Relaxed structures from a DFT study of Al(CH3)3 adsorbed on Al/Sc-terminated Al3Sc(111) precovered with 16.4 Al per nm²

They can include metastable forms and reference structures, such as a clean host or a free molecule. Learned potentials proposed many of the starting structures, and made any amorphous part.

A slab (Al68C3H9Sc16), relaxed in rev-vdW-DF2 with the first 32 atoms held:
96
Lattice="11.5808 0 0 -5.7904 10.0292 0 0 0 27.5" pbc="T T F"
Sc 0 0 6
Al 2.895 0 6
Sc 5.79 0 6
Al 8.686 0 6
Al -1.448 2.507 6
Al 1.448 2.507 6
Al 4.343 2.507 6
Al 7.238 2.507 6
Sc -2.895 5.015 6
Al 0 5.015 6
Sc 2.895 5.015 6
Al 5.79 5.015 6
Al -4.343 7.522 6
Al -1.448 7.522 6
Al 1.448 7.522 6
Al 4.343 7.522 6
Al 1.448 0.836 8.364
Al 4.343 0.836 8.364
Al 7.238 0.836 8.364
Al 10.133 0.836 8.364
Sc 0 3.343 8.364
Al 2.895 3.343 8.364
Sc 5.79 3.343 8.364
Al 8.686 3.343 8.364
Al -1.448 5.85 8.364
Al 1.448 5.85 8.364
Al 4.343 5.85 8.364
Al 7.238 5.85 8.364
Sc -2.895 8.358 8.364
Al 0 8.358 8.364
Sc 2.895 8.358 8.364
Al 5.79 8.358 8.364
Al 0.002 1.697 10.713
Al 5.791 1.695 10.729
Al 1.424 4.177 10.732
Al 4.34 4.179 10.723
Al 2.88 6.688 10.713
Sc 5.774 6.683 10.745
Al -4.339 9.199 10.711
Al -1.458 9.195 10.708
Al 1.449 9.192 10.707
Al 4.323 9.192 10.733
Sc 2.908 1.687 10.78
Sc 8.681 1.664 10.752
Al -1.484 4.2 10.777
Al 7.25 4.187 10.781
Al -2.911 6.685 10.808
Sc -0.019 6.702 10.763
Sc 0.01 0.041 12.998
Sc 2.874 5.012 13.04
Sc 0.013 10.007 13.014
Al -1.436 2.537 13.105
Al 5.742 4.942 13.104
Al 0.003 5.032 13.107
Al 1.485 7.516 13.092
Al 7.175 7.544 13.111
Al 4.352 7.559 13.142
Al -2.873 9.989 13.069
Al 8.685 0.007 13.204
Al 1.436 2.501 13.166
Al 7.193 2.512 13.155
Al -1.45 7.538 13.273
Al 4.326 2.481 13.364
Sc 8.651 5.04 13.37
Al 1.876 0.436 15.481
Al -0.525 1.539 15.502
Al 8.582 2.796 15.479
Al 1.449 5.754 15.503
Al 6.291 5.927 15.525
Al 1.122 8.519 15.539
Al 5.669 8.668 15.536
Al -1.411 9.444 15.459
Al 6.544 1.184 15.555
Al -0.771 4.202 15.574
Al 4.11 4.44 15.573
Al -3.391 7.693 15.627
Al 3.629 7.126 15.738
Al 1.709 3.115 15.821
Al -0.94 6.847 16.024
Al 3.254 9.989 16.041
Al 4.049 1.907 16.258
Al -2.985 5.218 16.701
Al 6.353 3.542 16.953
H 8.948 1.799 18.863
H 4.898 3.584 18.892
C 5.957 3.277 18.977
H 5.99 2.19 19.144
Al 8.105 4.247 19.113
C 9.094 2.611 19.594
H -1.403 2.812 19.638
H 6.236 3.75 19.939
H 7.047 6.442 20.013
C 7.836 5.755 20.36
H -2.819 6.346 20.447
H 8.788 2.232 20.584
H 7.567 5.416 21.375

A slab (Al68C3H9Sc16), relaxed in rev-vdW-DF2 with the first 32 atoms held:
96
Lattice="11.5808 0 0 -5.7904 10.0292 0 0 0 27.5" pbc="T T F"
Sc 0 0 6
Al 2.895 0 6
Sc 5.79 0 6
Al 8.686 0 6
Al -1.448 2.507 6
Al 1.448 2.507 6
Al 4.343 2.507 6
Al 7.238 2.507 6
Sc -2.895 5.015 6
Al 0 5.015 6
Sc 2.895 5.015 6
Al 5.79 5.015 6
Al -4.343 7.522 6
Al -1.448 7.522 6
Al 1.448 7.522 6
Al 4.343 7.522 6
Al 1.448 0.836 8.364
Al 4.343 0.836 8.364
Al 7.238 0.836 8.364
Al 10.133 0.836 8.364
Sc 0 3.343 8.364
Al 2.895 3.343 8.364
Sc 5.79 3.343 8.364
Al 8.686 3.343 8.364
Al -1.448 5.85 8.364
Al 1.448 5.85 8.364
Al 4.343 5.85 8.364
Al 7.238 5.85 8.364
Sc -2.895 8.358 8.364
Al 0 8.358 8.364
Sc 2.895 8.358 8.364
Al 5.79 8.358 8.364
Al 0.002 1.698 10.713
Al 5.791 1.695 10.729
Al 1.424 4.177 10.732
Al 4.339 4.179 10.723
Al 2.879 6.688 10.713
Sc 5.774 6.683 10.744
Al -4.339 9.199 10.711
Al -1.458 9.195 10.709
Al 1.448 9.192 10.707
Al 4.323 9.193 10.733
Sc 2.908 1.687 10.78
Sc 8.68 1.664 10.752
Al -1.485 4.2 10.777
Al 7.25 4.187 10.781
Al -2.911 6.685 10.809
Sc -0.019 6.702 10.763
Sc 0.009 0.041 12.998
Sc 2.874 5.013 13.039
Sc 0.012 10.007 13.015
Al -1.437 2.538 13.105
Al 5.742 4.942 13.103
Al 0.003 5.032 13.108
Al 1.485 7.516 13.092
Al 7.175 7.544 13.11
Al 4.352 7.56 13.139
Al -2.873 9.989 13.069
Al 8.685 0.007 13.206
Al 1.436 2.501 13.167
Al 7.192 2.512 13.156
Al -1.451 7.538 13.274
Al 4.325 2.481 13.362
Sc 8.65 5.039 13.371
Al 1.875 0.434 15.481
Al -0.526 1.537 15.503
Al 8.581 2.795 15.48
Al 1.447 5.751 15.503
Al 6.289 5.926 15.524
Al 1.121 8.516 15.54
Al 5.667 8.666 15.535
Al -1.412 9.441 15.459
Al 6.545 1.182 15.557
Al -0.773 4.201 15.575
Al 4.109 4.439 15.572
Al -3.392 7.691 15.627
Al 3.626 7.124 15.733
Al 1.707 3.112 15.824
Al -0.942 6.845 16.026
Al 3.252 9.988 16.045
Al 4.048 1.905 16.254
Al -2.987 5.217 16.703
Al 6.352 3.542 16.951
H 8.956 1.822 18.892
H 4.89 3.586 18.886
C 5.948 3.277 18.976
H 5.98 2.189 19.137
Al 8.083 4.263 19.119
C 9.084 2.64 19.62
H -1.416 2.852 19.676
H 6.222 3.743 19.943
H 7 6.458 19.986
C 7.79 5.781 20.348
H -2.87 6.38 20.438
H 8.771 2.261 20.608
H 7.514 5.449 21.363

A slab (Al68C3H9Sc16), relaxed in rev-vdW-DF2 with the first 32 atoms held:
96
Lattice="11.5808 0 0 -5.7904 10.0292 0 0 0 27.5" pbc="T T F"
Sc 0 0 6
Al 2.895 0 6
Sc 5.79 0 6
Al 8.686 0 6
Al -1.448 2.507 6
Al 1.448 2.507 6
Al 4.343 2.507 6
Al 7.238 2.507 6
Sc -2.895 5.015 6
Al 0 5.015 6
Sc 2.895 5.015 6
Al 5.79 5.015 6
Al -4.343 7.522 6
Al -1.448 7.522 6
Al 1.448 7.522 6
Al 4.343 7.522 6
Al 1.448 0.836 8.364
Al 4.343 0.836 8.364
Al 7.238 0.836 8.364
Al 10.133 0.836 8.364
Sc 0 3.343 8.364
Al 2.895 3.343 8.364
Sc 5.79 3.343 8.364
Al 8.686 3.343 8.364
Al -1.448 5.85 8.364
Al 1.448 5.85 8.364
Al 4.343 5.85 8.364
Al 7.238 5.85 8.364
Sc -2.895 8.358 8.364
Al 0 8.358 8.364
Sc 2.895 8.358 8.364
Al 5.79 8.358 8.364
Al 0.006 1.694 10.731
Al 5.786 1.696 10.73
Sc 8.704 1.677 10.749
Al 1.448 4.187 10.748
Al 4.328 4.189 10.731
Sc -0.011 6.701 10.728
Al 2.878 6.688 10.746
Sc 5.772 6.689 10.748
Al -4.327 9.183 10.73
Al -1.476 9.194 10.741
Al 1.435 9.197 10.7
Al 4.341 9.199 10.699
Sc 2.887 1.67 10.775
Al -1.46 4.193 10.77
Al 7.254 4.187 10.787
Al -2.908 6.667 10.776
Sc 5.785 0.012 13.019
Al 0.015 5.043 13.028
Sc -5.782 10.02 13.027
Al 4.359 2.527 13.116
Al 7.263 2.468 13.098
Al 5.789 4.988 13.134
Al -4.326 7.524 13.114
Al -1.442 7.531 13.105
Al 4.31 7.561 13.108
Al 2.867 10.013 13.055
Al -1.421 2.483 13.22
Al 1.447 2.506 13.162
Sc 2.893 5.039 13.151
Al 1.428 7.55 13.186
Sc 8.699 4.983 13.339
Al -2.886 10.025 13.321
Al 7.378 0.502 15.418
Al -0.737 4.303 15.443
Al 4.09 9.519 15.374
Al 4.812 1.3 15.484
Al 0.13 1.55 15.514
Al 4.482 4.111 15.506
Al 1.359 6.049 15.506
Al -2.592 7.25 15.525
Al -0.119 8.414 15.479
Al -4.973 8.617 15.535
Al 6.91 3.205 15.649
Al 6.69 5.918 15.574
Al 1.948 3.397 15.728
Al 4.167 6.787 15.664
Al 2.478 0.516 16.239
Al 9.281 2.272 16.188
Al 8.68 4.845 16.878
Al 2.27 8.274 16.978
Al -0.7 6.432 17.264
Al 3.003 5.128 17.463
C 2.55 8.733 18.89
H 3.431 9.391 18.964
C -0.426 6.604 19.215
H 1.681 9.287 19.277
C 3.18 5.048 19.428
H 0.469 7.168 19.505
H 2.724 7.863 19.537
H -1.308 7.108 19.64
H 3.437 4.016 19.717
H -0.368 5.599 19.662
H 3.984 5.712 19.779
H 2.248 5.326 19.941

A slab (Al68C3H9Sc16), relaxed in rev-vdW-DF2 with the first 32 atoms held:
96
Lattice="11.5808 0 0 -5.7904 10.0292 0 0 0 27.5" pbc="T T F"
Sc 0 0 6
Al 2.895 0 6
Sc 5.79 0 6
Al 8.686 0 6
Al -1.448 2.507 6
Al 1.448 2.507 6
Al 4.343 2.507 6
Al 7.238 2.507 6
Sc -2.895 5.015 6
Al 0 5.015 6
Sc 2.895 5.015 6
Al 5.79 5.015 6
Al -4.343 7.522 6
Al -1.448 7.522 6
Al 1.448 7.522 6
Al 4.343 7.522 6
Al 1.448 0.836 8.364
Al 4.343 0.836 8.364
Al 7.238 0.836 8.364
Al 10.133 0.836 8.364
Sc 0 3.343 8.364
Al 2.895 3.343 8.364
Sc 5.79 3.343 8.364
Al 8.686 3.343 8.364
Al -1.448 5.85 8.364
Al 1.448 5.85 8.364
Al 4.343 5.85 8.364
Al 7.238 5.85 8.364
Sc -2.895 8.358 8.364
Al 0 8.358 8.364
Sc 2.895 8.358 8.364
Al 5.79 8.358 8.364
Al 0.002 1.698 10.713
Al 5.791 1.695 10.729
Al 1.424 4.178 10.732
Al 4.339 4.179 10.723
Al 2.88 6.688 10.713
Sc 5.774 6.683 10.744
Al -4.339 9.199 10.711
Al -1.458 9.195 10.709
Al 1.449 9.192 10.707
Al 4.323 9.193 10.733
Sc 2.908 1.687 10.78
Sc 8.68 1.664 10.752
Al -1.484 4.2 10.777
Al 7.25 4.187 10.78
Al -2.911 6.685 10.808
Sc -0.019 6.702 10.763
Sc 0.009 0.042 12.998
Sc 2.874 5.013 13.04
Sc 0.013 10.007 13.015
Al -1.437 2.538 13.105
Al 5.742 4.942 13.103
Al 0.003 5.032 13.108
Al 1.485 7.516 13.092
Al 7.175 7.544 13.109
Al 4.353 7.56 13.141
Al -2.873 9.989 13.069
Al 8.685 0.007 13.205
Al 1.437 2.501 13.166
Al 7.193 2.513 13.155
Al -1.45 7.538 13.274
Al 4.326 2.481 13.364
Sc 8.65 5.04 13.37
Al 1.877 0.436 15.481
Al -0.523 1.54 15.502
Al 8.584 2.796 15.479
Al 1.45 5.755 15.502
Al 6.291 5.929 15.522
Al 1.123 8.519 15.539
Al 5.67 8.668 15.536
Al -1.41 9.444 15.46
Al 6.546 1.185 15.556
Al -0.77 4.203 15.576
Al 4.111 4.441 15.575
Al -3.389 7.692 15.623
Al 3.629 7.127 15.738
Al 1.711 3.115 15.821
Al -0.939 6.848 16.028
Al 3.255 9.99 16.042
Al 4.051 1.907 16.256
Al -2.985 5.219 16.699
Al 6.357 3.544 16.951
H 8.996 1.863 18.912
H 4.898 3.564 18.889
C 5.959 3.267 18.977
H 6.004 2.178 19.129
Al 8.074 4.285 19.12
C 9.103 2.685 19.638
H -1.402 2.92 19.7
H 6.226 3.728 19.95
H 6.952 6.474 19.949
C 7.75 5.815 20.326
H -2.921 6.429 20.416
H 8.792 2.306 20.626
H 7.469 5.494 21.344

A slab (Al68C3H9Sc16), relaxed in rev-vdW-DF2 with the first 32 atoms held:
96
Lattice="11.5808 0 0 -5.7904 10.0292 0 0 0 27.5" pbc="T T F"
Sc 0 0 6
Al 2.895 0 6
Sc 5.79 0 6
Al 8.686 0 6
Al -1.448 2.507 6
Al 1.448 2.507 6
Al 4.343 2.507 6
Al 7.238 2.507 6
Sc -2.895 5.015 6
Al 0 5.015 6
Sc 2.895 5.015 6
Al 5.79 5.015 6
Al -4.343 7.522 6
Al -1.448 7.522 6
Al 1.448 7.522 6
Al 4.343 7.522 6
Al 1.448 0.836 8.364
Al 4.343 0.836 8.364
Al 7.238 0.836 8.364
Al 10.133 0.836 8.364
Sc 0 3.343 8.364
Al 2.895 3.343 8.364
Sc 5.79 3.343 8.364
Al 8.686 3.343 8.364
Al -1.448 5.85 8.364
Al 1.448 5.85 8.364
Al 4.343 5.85 8.364
Al 7.238 5.85 8.364
Sc -2.895 8.358 8.364
Al 0 8.358 8.364
Sc 2.895 8.358 8.364
Al 5.79 8.358 8.364
Al -0.008 1.7 10.746
Al 5.793 1.677 10.728
Al 1.413 4.17 10.731
Al 4.338 4.176 10.704
Al 2.883 6.693 10.686
Sc 5.78 6.682 10.732
Al -4.341 9.19 10.718
Al -1.458 9.194 10.712
Al 1.448 9.205 10.73
Al 4.332 9.207 10.719
Sc 2.89 1.685 10.777
Sc 8.688 1.67 10.775
Al -1.487 4.196 10.788
Al 7.24 4.173 10.794
Al -2.908 6.672 10.786
Sc -0.007 6.692 10.755
Sc -0.001 0.011 13.019
Sc 2.874 5.054 12.993
Al 4.339 7.564 13.031
Al 5.743 4.993 13.099
Al -1.488 7.521 13.144
Al 1.499 7.544 13.066
Al 7.199 7.537 13.136
Al -2.908 10.024 13.087
Sc -0.041 10.013 13.072
Al -1.449 2.512 13.184
Al 1.426 2.516 13.25
Al 7.18 2.494 13.165
Al 4.333 2.55 13.155
Al -0.003 5.011 13.18
Al 8.666 0.017 13.303
Sc 8.647 5.035 13.376
Al 3.456 6.853 15.414
Al -1.466 9.033 15.413
Al 1.742 0.099 15.482
Al 6.818 0.879 15.539
Al 4.013 4.165 15.491
Al 5.595 8.301 15.47
Al 10.845 1.209 15.591
Al 8.193 3.073 15.584
Al 1.397 5.261 15.576
Al 6.444 5.361 15.644
Al 1.043 8.162 15.603
Al 4.122 1.533 15.723
Al -0.9 3.827 15.687
Al -1.017 6.426 15.667
Al -3.502 7.393 15.798
Al 1.611 2.679 16.065
Al 3.243 9.501 16.223
Al 5.912 3.015 17.098
Al -2.858 5.138 17.161
Al -1.321 9.935 17.974
H -3.918 9.777 18.477
H 7.04 0.04 18.615
C 0.331 9.626 19.026
C -2.986 9.92 19.045
C 5.798 3.193 19.067
H 0.502 8.539 19.124
H 5.89 4.253 19.349
H 4.839 2.821 19.46
H 2.71 0.844 19.595
H 6.611 2.637 19.557
H -2.92 9.117 19.799
H 5.968 0 20.042

A slab (Al67Sc16), relaxed in rev-vdW-DF2 with the first 32 atoms held:
83
Lattice="11.5808 0 0 -5.7904 10.0292 0 0 0 27.5" pbc="T T F"
Sc 0 0 6
Al 2.895 0 6
Sc 5.79 0 6
Al 8.686 0 6
Al -1.448 2.507 6
Al 1.448 2.507 6
Al 4.343 2.507 6
Al 7.238 2.507 6
Sc -2.895 5.015 6
Al 0 5.015 6
Sc 2.895 5.015 6
Al 5.79 5.015 6
Al -4.343 7.522 6
Al -1.448 7.522 6
Al 1.448 7.522 6
Al 4.343 7.522 6
Al 1.448 0.836 8.364
Al 4.343 0.836 8.364
Al 7.238 0.836 8.364
Al 10.133 0.836 8.364
Sc 0 3.343 8.364
Al 2.895 3.343 8.364
Sc 5.79 3.343 8.364
Al 8.686 3.343 8.364
Al -1.448 5.85 8.364
Al 1.448 5.85 8.364
Al 4.343 5.85 8.364
Al 7.238 5.85 8.364
Sc -2.895 8.358 8.364
Al 0 8.358 8.364
Sc 2.895 8.358 8.364
Al 5.79 8.358 8.364
Al 0.003 1.697 10.71
Al 5.791 1.693 10.727
Sc 8.682 1.664 10.739
Al 1.428 4.176 10.734
Al 4.337 4.181 10.72
Al 2.881 6.687 10.717
Sc 5.775 6.688 10.746
Al -4.343 9.202 10.709
Al -1.463 9.194 10.72
Al 1.449 9.189 10.702
Al 4.322 9.187 10.732
Sc 2.911 1.686 10.796
Al -1.484 4.204 10.777
Al 7.251 4.192 10.776
Al -2.908 6.686 10.811
Sc -0.017 6.701 10.769
Sc -0.004 0.046 12.994
Sc 2.869 4.994 13.043
Sc 0.015 10.003 13.009
Al -1.447 2.543 13.105
Al 7.196 2.519 13.125
Al 5.733 4.928 13.087
Al -0.001 5.021 13.111
Al 1.484 7.507 13.105
Al 7.179 7.553 13.113
Al -2.871 9.984 13.108
Al 8.676 0.007 13.179
Al 1.432 2.494 13.168
Al 4.356 7.545 13.174
Al -1.433 7.534 13.321
Sc 8.645 5.045 13.368
Al 4.344 2.469 13.461
Al 1.926 0.495 15.541
Al 6.547 1.253 15.492
Al -0.457 1.603 15.494
Al 8.637 2.82 15.491
Al 1.477 5.827 15.498
Al 6.342 5.983 15.485
Al 1.136 8.573 15.533
Al 5.721 8.704 15.532
Al -1.389 9.556 15.509
Al -0.737 4.274 15.637
Al 4.174 4.489 15.558
Al -3.332 7.721 15.613
Al 1.792 3.177 15.773
Al 3.683 7.162 15.818
Al 9.089 0.006 15.973
Al -0.916 6.915 16.168
Al 4.13 2.022 16.567
Al -2.997 5.219 16.776
Al 6.407 3.591 16.909
